Relaxed crystal structures

Pd3Sn2P (Cmc21), relaxed in r2SCAN:
{"group": "Cmc2_1", "cell": {"a": 11.59, "b": 6.722, "c": 5.612}, "sites": [["Pd", "4a", 0, 0.0501, 0], ["Pd", "8b", 0.1239, 0.4528, 0.0163], ["Sn", "8b", 0.1763, 0.1683, 0.7007], ["P", "4a", 0, 0.2977, 0.3107]]}

Pd3In2As (Cmcm), relaxed in r2SCAN:
{"group": "Cmcm", "cell": {"a": 11.687, "b": 6.807, "c": 5.68}, "sites": [["Pd", "4a", 0, 0, 0], ["Pd", "8e", 0.3656, 0, 0], ["In", "8g", 0.1851, 0.159, 0.25], ["As", "4c", 0, 0.702, 0.25]]}

Pd3In2P (Cmcm), relaxed in r2SCAN:
{"group": "Cmcm", "cell": {"a": 11.715, "b": 6.268, "c": 5.857}, "sites": [["Pd", "4a", 0, 0, 0], ["Pd", "8e", 0.3762, 0, 0], ["In", "8g", 0.189, 0.1431, 0.25], ["P", "4c", 0, 0.6991, 0.25]]}

Pd3Sb2P (Cmc21), relaxed in r2SCAN:
{"group": "Cmc2_1", "cell": {"a": 11.856, "b": 6.725, "c": 5.63}, "sites": [["Pd", "4a", 0, 0.0626, 0], ["Pd", "8b", 0.1271, 0.4459, 0.0169], ["Sb", "8b", 0.1669, 0.1757, 0.6749], ["P", "4a", 0, 0.3101, 0.3202]]}

Pd3Tl2P (Cmcm), relaxed in r2SCAN:
{"group": "Cmcm", "cell": {"a": 12.045, "b": 6.3, "c": 5.955}, "sites": [["Pd", "4a", 0, 0, 0], ["Pd", "8e", 0.3824, 0, 0], ["Tl", "8g", 0.1888, 0.1415, 0.25], ["P", "4c", 0, 0.6969, 0.25]]}
